Relaxed structures from a DFT study of amorphous Ru65C35; melt-quenched

They can include metastable forms, forms that only their symmetry keeps from distorting, and reference structures, such as a clean host or a free molecule. Many lattices were held, and may come from another functional. Learned potentials proposed many of the starting structures, and made any amorphous part.

A cell of the glass (49 C and 91 Ru atoms), relaxed in PBEsol with its volume free:
140
Lattice="11.6576 0 0 0 11.6576 0 0 0 11.6576" pbc="T T T"
C 11.074 6.762 0.045
Ru 4.155 6.244 0.208
C 4.615 3.308 0.441
Ru 7.182 5.577 0.524
Ru 9.015 3.651 0.699
Ru 1.28 10.078 0.846
Ru 8.186 0.711 0.887
Ru 3.886 10.813 1.01
Ru 6.449 2.816 1.08
Ru 10.742 1.732 1.345
C 1.194 4.143 1.335
Ru 5.672 8.662 1.259
C 2.624 0.774 1.489
Ru 9.457 6.882 1.527
C 7.319 7.423 1.46
Ru 3.015 8.245 1.476
Ru 10.031 9.324 1.453
C 9.902 11.504 1.479
Ru 0.397 7.666 1.647
Ru 4.451 4.358 2.139
Ru 2.122 5.695 2.126
C 6.559 4.538 2.217
C 4.118 6.447 2.219
Ru 1.669 2.458 2.263
Ru 4.214 1.737 2.41
Ru 6.214 11.53 2.367
C 9.124 2.853 2.475
Ru 11.201 5.13 2.539
Ru 11.533 11.126 2.762
Ru 6.006 6.428 2.883
C 6.263 9.691 2.927
C 0.073 1.517 3.018
Ru 2.469 11.311 3.11
Ru 7.845 8.399 3.155
Ru 7.757 1.733 3.331
Ru 8.251 4.586 3.271
C 9.628 6.133 3.297
Ru 8.765 11.002 3.295
C 1.438 7.005 3.397
Ru 4.337 9.577 3.425
C 3.443 3.266 3.545
Ru 1.436 9.053 3.537
C 5.745 1.413 3.619
C 10.337 9.878 3.76
Ru 10.481 2.829 3.922
Ru 10.571 7.91 3.868
Ru 3.386 7.163 4.039
Ru 5.323 3.356 4.413
C 11.583 4.462 4.354
Ru 1.851 3.84 4.603
C 6.755 7.346 4.563
Ru 0.994 1.16 4.66
Ru 6.663 10.233 4.836
C 2.828 0.052 5.025
C 7.977 0.238 4.99
Ru 8.599 6.694 5.02
Ru 0.682 6.224 5.057
C 3.838 8.781 5.218
Ru 11.63 10.273 5.323
Ru 3.442 1.851 5.382
C 8.363 4.777 5.37
Ru 9.937 0.601 5.506
Ru 6.169 1.134 5.537
Ru 6.328 5.396 5.486
C 0.271 8.254 5.459
Ru 9.092 9.502 5.499
Ru 3.652 5.412 5.59
Ru 8.112 2.885 5.665
C 10.112 2.52 6.003
Ru 5.426 7.787 5.965
Ru 4.226 10.598 5.988
Ru 10.403 4.529 6.065
Ru 2.06 8.853 6.129
C 1.944 2.822 6.359
Ru 10.609 7.471 6.69
C 5.983 11.118 6.795
Ru 1.864 11.552 6.838
Ru 0.18 2.063 7.014
C 11.472 11.647 6.969
Ru 5.731 3.346 7.109
Ru 1.494 4.703 7.167
Ru 7.899 7.763 7.226
Ru 7.941 11.473 7.172
C 11.431 5.77 7.29
C 2.977 6.159 7.349
Ru 8.038 4.902 7.43
C 2.35 7.427 7.547
C 8.52 9.56 7.652
Ru 10.49 10.028 7.693
Ru 4.998 5.899 7.768
Ru 9.17 2.112 7.903
Ru 3.265 2.647 7.867
C 6.027 7.605 7.998
C 3.434 10.758 7.974
Ru 5.029 0.669 8.063
C 7.362 2.984 8.116
Ru 3.776 8.758 8.075
Ru 6.301 9.596 8.173
C 4.441 4.042 8.603
Ru 0.737 6.93 8.742
C 10.914 2.636 8.807
C 11.391 8.68 8.774
Ru 10.677 4.661 8.873
C 9.062 5.919 8.852
Ru 0.033 0.412 9.035
Ru 1.417 9.748 8.957
C 8.863 0.516 9.1
Ru 2.636 0.584 9.214
Ru 9.642 7.813 9.206
Ru 1.152 3.088 9.415
Ru 2.895 5.295 9.37
Ru 7.189 6.349 9.418
Ru 7.167 1.441 9.55
Ru 8.494 10.297 9.64
C 0.849 5.081 9.838
Ru 7.982 3.888 9.884
Ru 4.317 10.431 9.937
C 5.427 0.546 10.035
Ru 5.351 7.989 10.141
C 6.665 9.566 10.24
Ru 9.838 1.868 10.405
C 2.694 2.212 10.353
Ru 5.27 4.203 10.4
Ru 2.782 8.131 10.431
C 0.844 10.851 10.618
C 5.805 6.072 10.831
Ru 9.495 5.805 10.917
Ru 11.598 8.574 10.905
C 9.611 9.24 11.056
Ru 4.254 1.459 11.342
C 11.591 2.229 11.283
C 7.833 2.389 11.311
Ru 7.879 8.187 11.326
Ru 10.546 11.057 11.253
Ru 1.414 6.255 11.364
Ru 6.374 11.114 11.449
Ru 1.462 0.976 11.502
Ru 2.671 3.78 11.631
Ru 11.45 4.159 11.56
C 4.101 9.122 11.586

A cell of the glass (49 C and 91 Ru atoms), relaxed in PBEsol with its volume free:
140
Lattice="11.6677 0 0 0 11.6677 0 0 0 11.6677" pbc="T T T"
Ru 11.184 0.245 0.036
Ru 10.123 9.306 0.012
C 9.8 1.69 0.081
Ru 5.651 4.407 0.172
Ru 1.624 1.807 0.306
Ru 1.875 4.601 0.37
Ru 10.652 5.546 0.417
Ru 6.842 10.542 0.618
Ru 3.756 0.059 0.66
C 10.858 7.565 0.701
C 8.802 10.541 0.86
C 6.003 8.667 1.008
Ru 6.284 6.737 1.055
Ru 3.842 2.868 1.181
C 1.76 11.637 1.187
Ru 6.314 1.413 1.295
C 3.611 4.937 1.313
C 8.655 5.768 1.354
Ru 10.755 2.945 1.479
Ru 8.066 3.774 1.451
C 0.335 4.605 1.554
Ru 9.013 0.928 1.723
C 6.114 3.291 1.867
C 5.413 11.466 1.877
Ru 2.761 8.093 1.97
Ru 0.26 8.75 2.069
Ru 4.804 9.621 2.327
Ru 0.142 0.623 2.429
Ru 9.714 7.247 2.369
Ru 1.505 3.085 2.52
Ru 7.437 8.663 2.582
Ru 5.031 4.687 2.75
Ru 9.657 10.336 2.684
C 9.279 2.635 2.873
Ru 2.413 5.541 2.865
Ru 2.107 10.567 2.858
C 3.333 2.143 3.028
Ru 7.521 5.93 3.113
Ru 7.121 11.299 3.155
Ru 11.28 5.074 3.314
C 11.459 7.346 3.337
C 0.024 10.387 3.269
Ru 4.377 0.488 3.437
Ru 5.182 7.212 3.542
Ru 6.591 2.56 3.703
C 2.497 7.299 3.837
Ru 11.142 2.459 4.045
C 9.497 5.824 3.983
Ru 8.795 3.933 4.293
C 3.532 4.607 4.291
C 6.89 7.728 4.332
Ru 8.676 1.198 4.407
Ru 1.932 1.345 4.407
Ru 3.494 8.914 4.449
C 3.182 10.933 4.533
Ru 11.025 8.877 4.634
Ru 4.289 2.828 4.712
Ru 6.035 9.569 4.674
Ru 11.061 11.628 4.793
Ru 0.865 6.726 4.889
Ru 8.739 7.44 4.946
Ru 1.68 4.139 5.057
Ru 5.88 4.994 5.1
Ru 8.794 10.184 5.21
Ru 3.421 6.26 5.399
Ru 6.314 0.432 5.481
Ru 1.522 10.336 5.588
C 0.506 2.491 5.834
Ru 10.328 5.439 5.991
C 0.778 8.489 5.976
C 9.39 0.25 6.065
C 3.253 1.542 6.068
C 4.469 0.853 6.27
Ru 7.191 2.781 6.311
C 9.051 3.748 6.292
Ru 6.275 7.441 6.273
Ru 4.362 10.532 6.33
Ru 10.213 2.121 6.456
C 5.458 3.711 6.545
C 0.721 5.398 6.466
C 8.142 8.542 6.679
Ru 7.764 5.3 6.915
Ru 1.448 1.134 6.969
C 4.332 7.187 6.956
Ru 10.145 8.125 7.112
Ru 6.92 10.04 7.111
Ru 3.635 3.143 7.291
Ru 1.236 7.196 7.402
Ru 10.629 10.837 7.36
Ru 0.522 3.717 7.505
C 0.931 10.939 7.466
Ru 5.196 5.42 7.639
C 3.181 7.819 7.56
Ru 8.163 0.695 7.706
C 9.469 6.226 7.665
Ru 5.482 1.079 7.984
Ru 2.486 9.715 7.97
Ru 9.73 4.006 8.287
Ru 4.983 8.751 8.348
C 4.92 10.792 8.329
C 2.272 3.99 8.453
Ru 7.928 7.407 8.46
C 8.408 2.483 8.614
C 6.923 5.588 8.731
C 4.937 2.79 8.89
C 9.549 11.566 8.935
Ru 10.587 1.517 8.988
Ru 6.766 3.601 9.054
Ru 8.934 9.713 9.065
Ru 11.561 8.922 9.285
Ru 2.107 2.218 9.414
C 0.691 7.137 9.44
Ru 0.944 11.394 9.388
Ru 10.339 6.513 9.452
Ru 1.365 5.314 9.593
C 3.962 6.168 9.584
Ru 2.698 7.669 9.579
Ru 6.438 10.693 9.661
Ru 3.59 11.335 9.698
Ru 3.85 4.224 9.829
Ru 5.856 6.641 10.007
C 6.019 8.687 10.034
C 9.402 8.121 10.147
C 0.445 1.52 10.316
C 10.027 4.715 10.339
Ru 11.629 3.491 10.486
Ru 8.951 2.977 10.56
Ru 5.193 1.879 10.684
C 11.658 10.233 10.743
Ru 8.631 0.156 10.79
C 3.303 1.383 10.774
C 6.661 0.526 11.04
C 7.292 3.815 11.075
Ru 8.198 5.608 11.117
Ru 7.655 8.266 11.06
Ru 4.529 9.219 11.281
Ru 3.82 6.401 11.649
Ru 0.988 7.259 11.573
C 2.806 8.226 11.589
Ru 1.793 10.021 11.585
